Relaxed structures: I-42d CuAlSe2(101) on P63/mmc CuScO2(11-22)

2 cells of CuAlSe2(101) on 1 of CuScO2(11-22), with [010] along [1-100]; the film is strained by −0.2% and −4.2% in the plane and +2.0% along its normal. The learned potential PET-MAD placed the film on the substrate, for up to three pairs of terminations. DFT then relaxed up to 6 Å on each side of the interface, with the rest of the substrate held and the rest of the film rigid, and the same atoms of each slab alone.

The interface (20 Al, 44 Cu, 48 O, 24 Sc and 40 Se atoms), relaxed in r2SCAN+rVV10:
176
Lattice="5.5636 0 0 0 11.8228 0 0 0 57.6" pbc="T T F"
O 3.501 6.307 6.953
Cu 3.729 7.98 7.52
O 3.842 9.775 7.866
Sc 2.604 5.26 8.173
Sc 5.543 10.725 8.263
O 0.756 5.833 8.489
O 1.69 11.762 8.466
Cu 0.7 7.591 8.857
Cu 1.738 1.654 9.031
O 1.816 3.46 9.314
O 0.9 9.337 9.345
Sc 2.766 10.338 9.508
Sc 0.064 4.545 9.8
O 3.706 5.349 9.929
O 4.62 11.309 9.942
Cu 3.751 7.144 10.368
Cu 4.682 1.225 10.459
O 4.667 2.988 10.892
O 3.706 8.894 10.888
Sc 2.805 3.872 11.156
Sc 5.557 9.844 11.211
O 1.845 10.821 11.45
O 0.98 4.925 11.531
Cu 1.839 0.753 11.93
Cu 0.955 6.679 12.014
O 1.855 2.506 12.444
O 0.923 8.438 12.445
Sc 2.782 9.416 12.687
Sc 0 3.479 12.755
O 3.709 4.473 12.991
O 4.636 10.384 12.991
Cu 4.636 0.317 13.487
Cu 3.709 6.228 13.487
O 4.636 2.073 13.982
O 3.709 7.984 13.982
Sc 2.782 3.054 14.259
Sc 0 8.966 14.259
O 0.927 4.036 14.537
O 1.855 9.947 14.537
Cu 0.927 5.792 15.032
Cu 1.855 11.703 15.032
O 1.855 1.637 15.528
O 0.927 7.548 15.528
Sc 0 2.618 15.805
Sc 2.782 8.53 15.805
O 3.709 3.6 16.082
O 4.636 9.511 16.082
Cu 3.709 5.356 16.578
Cu 4.636 11.267 16.578
O 4.636 1.2 17.074
O 3.709 7.112 17.074
Sc 2.782 2.182 17.351
Sc 0 8.093 17.351
O 0.927 3.163 17.628
O 1.855 9.075 17.628
Cu 0.927 4.919 18.124
Cu 1.855 10.831 18.124
O 1.855 0.764 18.619
O 0.927 6.675 18.619
Sc 0 1.745 18.896
Sc 2.782 7.657 18.896
O 3.709 2.727 19.174
O 4.636 8.638 19.174
Cu 3.709 4.483 19.669
Cu 4.636 10.394 19.669
O 3.699 6.228 20.14
O 4.651 0.33 20.184
Sc 2.798 1.314 20.422
Sc 5.551 7.219 20.443
O 0.949 2.29 20.703
O 1.849 8.183 20.716
Cu 0.941 4.029 21.224
Cu 1.846 9.914 21.282
O 0.875 5.772 21.685
O 1.86 11.695 21.697
Sc 0.009 0.95 22.009
Sc 2.756 6.731 21.958
O 4.6 7.775 22.2
O 3.69 1.848 22.279
Cu 3.564 3.608 22.786
Cu 4.685 9.543 22.786
O 4.715 11.359 23.267
Sc 2.786 0.305 23.427
O 3.602 5.34 23.36
Sc 5.482 6.326 23.542
O 1.744 7.337 23.655
O 1.06 1.461 23.783
Cu 1.678 9.175 23.985
Cu 1.153 3.257 24.224
O 1.879 10.859 24.819
O 4.417 7.269 24.897
Sc 0.124 0.095 25.148
O 0.911 4.923 25.11
Sc 2.772 6.289 25.099
Cu 4.804 9.004 25.39
O 4.304 10.769 25.893
Se 4.119 2.414 25.996
Al 2.712 10.373 26.512
Al 0.07 4.303 26.578
Se 1.44 8.273 26.58
Se 1.333 0.172 27.616
Se 4.109 5.868 27.563
Al 2.843 1.941 28.043
Al 5.393 7.815 28.276
Se 1.311 3.688 28.552
Se 3.976 9.624 28.711
Cu 2.704 5.4 29.469
Cu 5.452 11.304 29.45
Se 4.103 1.398 30.002
Se 1.298 7.236 30.063
Cu 0.056 3.171 30.574
Cu 2.751 9.056 30.642
Se 4.108 4.904 31.323
Se 1.305 10.845 31.319
Al 2.721 0.834 31.911
Al 5.503 6.745 31.911
Se 1.302 2.618 32.559
Se 4.084 8.53 32.559
Al 2.72 4.405 33.204
Al 5.501 10.317 33.204
Se 4.07 0.278 33.807
Se 1.288 6.189 33.807
Cu 5.535 2.049 34.469
Cu 2.754 7.96 34.469
Se 4.065 3.827 35.093
Se 1.283 9.739 35.093
Cu 5.539 5.603 35.724
Cu 2.757 11.514 35.724
Se 1.289 1.461 36.381
Se 4.071 7.372 36.381
Al 2.721 3.246 36.983
Al 5.503 9.157 36.983
Se 1.302 5.03 37.63
Se 4.084 10.941 37.63
Al 5.501 0.906 38.276
Al 2.72 6.818 38.276
Se 4.07 2.69 38.878
Se 1.288 8.601 38.878
Cu 5.535 4.461 39.54
Cu 2.754 10.372 39.54
Se 1.283 0.328 40.165
Se 4.065 6.239 40.165
Cu 2.757 2.103 40.796
Cu 5.539 8.015 40.796
Se 1.289 3.873 41.453
Se 4.071 9.784 41.453
Al 2.721 5.658 42.055
Al 5.503 11.569 42.055
Se 4.084 1.531 42.702
Se 1.302 7.442 42.702
Al 5.501 3.318 43.347
Al 2.72 9.229 43.347
Se 4.07 5.102 43.95
Se 1.288 11.013 43.95
Cu 2.754 0.961 44.612
Cu 5.535 6.873 44.612
Se 1.283 2.74 45.237
Se 4.065 8.651 45.237
Cu 2.744 4.531 45.862
Cu 5.526 10.443 45.862
Se 4.068 0.401 46.528
Se 1.286 6.312 46.528
Al 5.483 2.196 47.124
Al 2.701 8.107 47.124
Se 4.123 4.053 47.757
Se 1.341 9.964 47.757
Al 0.033 5.795 48.54
Al 2.815 11.706 48.54
Se 1.415 1.809 48.948
Se 4.197 7.72 48.948
Cu 2.36 4.017 49.319
Cu 5.142 9.928 49.319
Cu 5.323 0.59 49.873
Cu 2.542 6.501 49.873
Se 0.887 5.224 50.664
Se 3.669 11.135 50.664

The strained slab of I-42d CuAlSe2(101) alone (20 Al, 20 Cu and 40 Se atoms), relaxed in r2SCAN+rVV10:
80
Lattice="5.5636 0 0 0 11.8228 0 0 0 38.4" pbc="T T F"
Se 4.144 2.359 6.994
Se 1.362 8.271 6.995
Se 1.257 0.144 8.005
Se 4.038 6.055 8.005
Al 5.103 4.012 8.246
Al 2.321 9.924 8.246
Al 2.759 1.784 8.789
Al 5.54 7.695 8.789
Se 1.45 3.676 9.547
Se 4.232 9.588 9.547
Cu 2.935 5.512 10.043
Cu 0.153 11.424 10.043
Se 4.101 1.292 10.732
Se 1.32 7.204 10.732
Cu 5.534 3.116 11.323
Cu 2.752 9.027 11.323
Se 4.12 4.922 12.043
Se 1.338 10.833 12.043
Al 2.746 0.826 12.635
Al 5.528 6.738 12.635
Se 1.327 2.611 13.283
Se 4.109 8.522 13.283
Al 2.744 4.398 13.928
Al 5.526 10.31 13.928
Se 4.095 0.27 14.531
Se 1.313 6.182 14.531
Cu 5.56 2.041 15.193
Cu 2.779 7.953 15.193
Se 4.09 3.82 15.817
Se 1.308 9.731 15.817
Cu 0 5.595 16.448
Cu 2.782 11.507 16.448
Se 1.314 1.454 17.105
Se 4.095 7.365 17.105
Al 2.746 3.238 17.707
Al 5.528 9.15 17.707
Se 1.327 5.023 18.354
Se 4.109 10.934 18.354
Al 5.526 0.899 19
Al 2.744 6.81 19
Se 4.095 2.682 19.602
Se 1.313 8.594 19.602
Cu 5.56 4.453 20.264
Cu 2.779 10.365 20.264
Se 1.308 0.32 20.889
Se 4.09 6.232 20.889
Cu 2.782 2.096 21.52
Cu 0 8.007 21.52
Se 1.314 3.866 22.177
Se 4.095 9.777 22.177
Al 2.746 5.65 22.779
Al 5.528 11.562 22.779
Se 4.109 1.523 23.426
Se 1.327 7.435 23.426
Al 5.526 3.311 24.072
Al 2.744 9.222 24.072
Se 4.095 5.094 24.674
Se 1.313 11.006 24.674
Cu 2.779 0.954 25.336
Cu 5.56 6.865 25.336
Se 1.308 2.732 25.961
Se 4.09 8.644 25.961
Cu 2.769 4.524 26.586
Cu 5.551 10.435 26.586
Se 4.093 0.394 27.252
Se 1.311 6.305 27.252
Al 5.508 2.188 27.848
Al 2.726 8.1 27.848
Se 4.148 4.046 28.481
Se 1.366 9.957 28.481
Al 0.058 5.787 29.264
Al 2.84 11.699 29.264
Se 1.44 1.801 29.672
Se 4.222 7.713 29.672
Cu 2.385 4.01 30.043
Cu 5.167 9.921 30.043
Cu 5.348 0.582 30.597
Cu 2.566 6.494 30.597
Se 0.912 5.216 31.388
Se 3.694 11.128 31.388

The interface (20 Al, 44 Cu, 48 O, 24 Sc and 40 Se atoms), relaxed in r2SCAN+rVV10:
176
Lattice="5.5636 0 0 0 11.8228 0 0 0 56" pbc="T T F"
O 4.513 3.872 6.67
O 3.88 9.638 6.688
Sc 2.819 4.639 7.021
Sc 0 10.66 7.069
O 1.131 5.778 7.196
Cu 4.267 7.887 7.193
O 1.731 11.648 7.193
Cu 1.057 7.474 7.727
Cu 1.812 1.518 7.816
O 1.848 3.305 8.175
Sc 5.545 4.376 8.235
O 0.945 9.256 8.165
Sc 2.788 10.311 8.313
O 3.688 5.344 8.746
O 4.651 11.262 8.732
Cu 4.658 1.198 9.252
Cu 3.642 7.057 9.339
O 4.635 2.954 9.696
O 3.716 8.846 9.719
Sc 2.768 3.892 10.003
Sc 0.011 9.823 10.032
O 1.857 10.805 10.234
O 0.945 4.902 10.254
Cu 1.85 0.743 10.72
Cu 0.963 6.645 10.755
O 0.93 8.411 11.247
O 1.852 2.489 11.256
Sc 0 3.508 11.472
Sc 2.779 9.418 11.504
O 3.709 4.473 11.787
O 4.636 10.384 11.787
Cu 4.636 0.317 12.283
Cu 3.709 6.228 12.283
O 4.636 2.073 12.779
O 3.709 7.984 12.779
Sc 2.782 3.054 13.056
Sc 0 8.966 13.056
O 0.927 4.036 13.333
O 1.855 9.947 13.333
Cu 0.927 5.792 13.829
Cu 1.855 11.703 13.829
O 1.855 1.637 14.324
O 0.927 7.548 14.324
Sc 0 2.618 14.602
Sc 2.782 8.53 14.602
O 3.709 3.6 14.879
O 4.636 9.511 14.879
Cu 3.709 5.356 15.374
Cu 4.636 11.267 15.374
O 4.636 1.2 15.87
O 3.709 7.112 15.87
Sc 2.782 2.182 16.147
Sc 0 8.093 16.147
O 0.927 3.163 16.424
O 1.855 9.075 16.424
Cu 0.927 4.919 16.92
Cu 1.855 10.831 16.92
O 1.855 0.764 17.416
O 0.927 6.675 17.416
Sc 0 1.745 17.693
Sc 2.782 7.657 17.693
O 3.709 2.727 17.97
O 4.636 8.638 17.97
Cu 3.709 4.483 18.466
Cu 4.636 10.394 18.466
O 3.704 6.245 18.949
O 4.657 0.321 18.955
Sc 2.801 1.279 19.235
Sc 5.555 7.224 19.221
O 0.952 2.265 19.508
O 1.839 8.219 19.501
Cu 0.956 4.021 19.962
Cu 1.885 9.965 20.018
O 0.933 5.775 20.427
O 1.894 11.706 20.544
Sc 0.037 0.87 20.779
Sc 2.756 6.806 20.75
O 3.74 1.834 21.055
O 4.64 7.712 21.083
Cu 3.658 3.598 21.448
Cu 4.573 9.462 21.614
O 3.597 5.334 21.96
O 4.652 11.254 21.981
Sc 5.52 6.162 22.239
Sc 2.82 0.489 22.375
O 0.92 1.389 22.625
O 1.781 7.257 22.573
Cu 1.914 9.026 23.09
Cu 0.903 3.143 23.212
O 1.921 10.84 23.55
O 0.834 4.918 23.825
Sc 2.695 5.873 23.791
Sc 5.527 11.72 23.795
O 4.62 6.614 23.993
Cu 4.202 8.568 24.055
O 3.732 0.51 24.301
Se 3.623 3.509 24.828
Al 5.178 5.34 25.171
Al 2.554 11.402 25.217
Se 0.383 9.417 25.295
Se 0.858 1.173 26.064
Se 3.184 6.933 26.365
Al 2.179 3.067 26.713
Al 4.5 8.767 27.008
Se 0.575 4.74 27.303
Se 3.277 10.73 27.42
Cu 4.897 0.631 27.892
Cu 1.866 6.495 28.267
Se 3.384 2.413 28.674
Se 0.514 8.373 28.757
Cu 4.814 4.228 29.269
Cu 1.946 10.21 29.346
Se 0.507 0.169 29.971
Se 3.36 5.996 30.027
Al 1.958 1.941 30.591
Al 4.74 7.853 30.591
Se 0.539 3.726 31.239
Se 3.321 9.637 31.239
Al 1.957 5.513 31.884
Al 4.738 11.424 31.884
Se 3.307 1.385 32.487
Se 0.525 7.297 32.487
Cu 4.773 3.156 33.149
Cu 1.991 9.068 33.149
Se 3.302 4.935 33.774
Se 0.52 10.846 33.774
Cu 1.994 0.799 34.404
Cu 4.776 6.71 34.404
Se 0.526 2.568 35.061
Se 3.308 8.48 35.061
Al 1.958 4.353 35.663
Al 4.74 10.265 35.663
Se 3.321 0.226 36.31
Se 0.539 6.138 36.31
Al 4.738 2.014 36.956
Al 1.957 7.925 36.956
Se 3.307 3.797 37.559
Se 0.525 9.709 37.559
Cu 4.773 5.568 38.221
Cu 1.991 11.48 38.221
Se 0.52 1.435 38.845
Se 3.302 7.347 38.845
Cu 1.994 3.211 39.476
Cu 4.776 9.122 39.476
Se 0.526 4.981 40.133
Se 3.308 10.892 40.133
Al 4.74 0.854 40.735
Al 1.958 6.765 40.735
Se 3.321 2.638 41.382
Se 0.539 8.55 41.382
Al 4.738 4.426 42.028
Al 1.957 10.337 42.028
Se 0.525 0.298 42.63
Se 3.307 6.209 42.63
Cu 1.991 2.069 43.292
Cu 4.773 7.98 43.292
Se 0.52 3.847 43.917
Se 3.302 9.759 43.917
Cu 1.981 5.639 44.542
Cu 4.763 11.55 44.542
Se 3.305 1.508 45.208
Se 0.523 7.42 45.208
Al 4.72 3.303 45.804
Al 1.939 9.215 45.804
Se 3.361 5.16 46.438
Se 0.579 11.072 46.438
Al 2.052 0.991 47.22
Al 4.834 6.902 47.22
Se 0.652 2.916 47.628
Se 3.434 8.828 47.628
Cu 1.597 5.125 47.999
Cu 4.379 11.036 47.999
Cu 4.56 1.697 48.553
Cu 1.779 7.608 48.553
Se 2.906 0.42 49.344
Se 0.124 6.331 49.344

The interface (20 Al, 44 Cu, 48 O, 24 Sc and 40 Se atoms), relaxed in r2SCAN+rVV10:
176
Lattice="5.5636 0 0 0 11.8228 0 0 0 57.6" pbc="T T F"
O 4.543 3.931 6.847
Sc 2.82 4.625 7.217
O 1.181 5.812 7.441
Cu 1.123 7.498 8.061
O 1.849 3.303 8.371
Sc 5.557 4.463 8.408
O 1.054 9.278 8.422
Sc 2.765 10.222 8.788
Cu 1.174 1.664 8.946
O 3.693 5.338 8.939
O 4.47 11.265 8.954
Cu 3.62 7.079 9.446
Cu 4.479 1.16 9.487
O 4.62 2.931 9.899
O 3.703 8.849 9.894
Sc 5.55 9.865 10.065
Sc 2.771 3.968 10.194
O 0.931 4.913 10.469
O 1.854 10.834 10.471
Cu 0.945 6.681 10.917
Cu 1.916 0.735 11.031
O 0.919 8.442 11.43
O 1.852 2.501 11.451
Sc 5.552 3.533 11.675
Sc 2.78 9.374 11.752
O 3.703 4.476 12.005
O 4.625 10.382 11.983
Cu 4.606 0.314 12.484
Cu 3.703 6.229 12.48
O 4.636 2.073 12.968
O 3.709 7.984 12.968
Sc 2.782 3.054 13.245
Sc 0 8.966 13.245
O 0.927 4.036 13.522
O 1.855 9.947 13.522
Cu 0.927 5.792 14.018
Cu 1.855 11.703 14.018
O 1.855 1.637 14.514
O 0.927 7.548 14.514
Sc 0 2.618 14.791
Sc 2.782 8.53 14.791
O 3.709 3.6 15.068
O 4.636 9.511 15.068
Cu 3.709 5.356 15.564
Cu 4.636 11.267 15.564
O 4.636 1.2 16.059
O 3.709 7.112 16.059
Sc 2.782 2.182 16.336
Sc 0 8.093 16.336
O 0.927 3.163 16.613
O 1.855 9.075 16.613
Cu 0.927 4.919 17.109
Cu 1.855 10.831 17.109
O 1.855 0.764 17.605
O 0.927 6.675 17.605
Sc 0 1.745 17.882
Sc 2.782 7.657 17.882
O 3.709 2.727 18.159
O 4.636 8.638 18.159
Cu 3.709 4.483 18.655
Cu 4.636 10.394 18.655
O 4.636 0.328 19.151
O 3.709 6.239 19.151
Sc 2.782 1.309 19.428
Sc 0 7.221 19.428
O 0.927 2.291 19.705
O 1.855 8.202 19.705
Cu 0.921 4.039 20.185
Cu 1.839 9.964 20.192
O 0.931 5.795 20.647
O 1.849 11.712 20.699
Sc 2.777 6.78 20.947
Sc 0.002 0.87 20.958
O 4.636 7.77 21.232
O 3.708 1.818 21.259
Cu 3.727 3.575 21.748
Cu 4.705 9.479 21.837
O 3.706 5.358 22.161
O 4.635 11.24 22.253
Sc 0.002 6.323 22.439
Sc 2.775 0.403 22.64
O 1.844 7.339 22.733
O 0.908 1.392 22.828
Cu 0.862 3.18 23.188
Cu 1.678 9.089 23.202
O 0.957 4.936 23.701
O 1.714 10.804 23.692
Sc 2.812 5.87 24.011
Sc 5.543 11.8 23.97
O 4.64 6.907 24.242
O 3.852 0.982 24.286
Cu 5.04 8.788 24.401
Cu 3.881 2.758 24.568
O 3.884 4.502 25.041
Sc 5.543 5.527 25.402
O 1.75 6.706 25.687
Se 3.873 9.612 26.248
Se 1.411 3.377 26.504
Al 2.604 7.611 26.859
Se 1.228 11.644 27.26
Al 0.283 1.858 27.817
Se 4.189 6.052 27.816
Al 5.335 9.946 28.116
Al 2.773 4.232 28.222
Se 1.324 8.28 28.803
Se 3.897 2.254 28.995
Cu 2.364 0.404 29.298
Cu 5.558 6.533 29.699
Se 1.33 4.624 30.13
Se 4.08 10.601 30.069
Cu 5.445 2.803 30.707
Cu 2.639 8.813 30.726
Se 1.31 1.012 31.401
Se 4.045 6.999 31.459
Al 2.66 5.142 32.016
Al 5.442 11.053 32.016
Se 4.079 3.357 32.663
Se 1.298 9.269 32.663
Al 2.662 1.57 33.309
Al 5.444 7.481 33.309
Se 1.311 5.698 33.911
Se 4.093 11.609 33.911
Cu 5.409 3.927 34.573
Cu 2.628 9.838 34.573
Se 1.316 2.148 35.198
Se 4.098 8.06 35.198
Cu 5.406 0.373 35.828
Cu 2.624 6.284 35.828
Se 4.093 4.514 36.486
Se 1.311 10.426 36.486
Al 2.66 2.73 37.088
Al 5.442 8.641 37.088
Se 4.079 0.945 37.735
Se 1.298 6.857 37.735
Al 5.444 5.069 38.38
Al 2.662 10.981 38.38
Se 1.311 3.286 38.983
Se 4.093 9.197 38.983
Cu 5.409 1.515 39.645
Cu 2.628 7.426 39.645
Se 4.098 5.648 40.27
Se 1.316 11.559 40.27
Cu 2.624 3.872 40.9
Cu 5.406 9.784 40.9
Se 4.093 2.102 41.557
Se 1.311 8.014 41.557
Al 2.66 0.318 42.159
Al 5.442 6.229 42.159
Se 1.298 4.445 42.806
Se 4.079 10.356 42.806
Al 5.444 2.657 43.452
Al 2.662 8.569 43.452
Se 1.311 0.874 44.055
Se 4.093 6.785 44.055
Cu 2.628 5.014 44.717
Cu 5.409 10.925 44.717
Se 4.098 3.236 45.341
Se 1.316 9.147 45.341
Cu 2.638 1.444 45.967
Cu 5.419 7.356 45.967
Se 1.313 5.574 46.632
Se 4.095 11.486 46.632
Al 5.462 3.78 47.228
Al 2.68 9.691 47.228
Se 1.258 1.922 47.862
Se 4.04 7.834 47.862
Al 5.348 0.181 48.644
Al 2.567 6.092 48.644
Se 3.966 4.167 49.053
Se 1.184 10.078 49.053
Cu 3.021 1.958 49.424
Cu 0.239 7.87 49.424
Cu 0.058 5.386 49.978
Cu 2.84 11.297 49.978
Se 4.494 0.752 50.769
Se 1.712 6.663 50.769
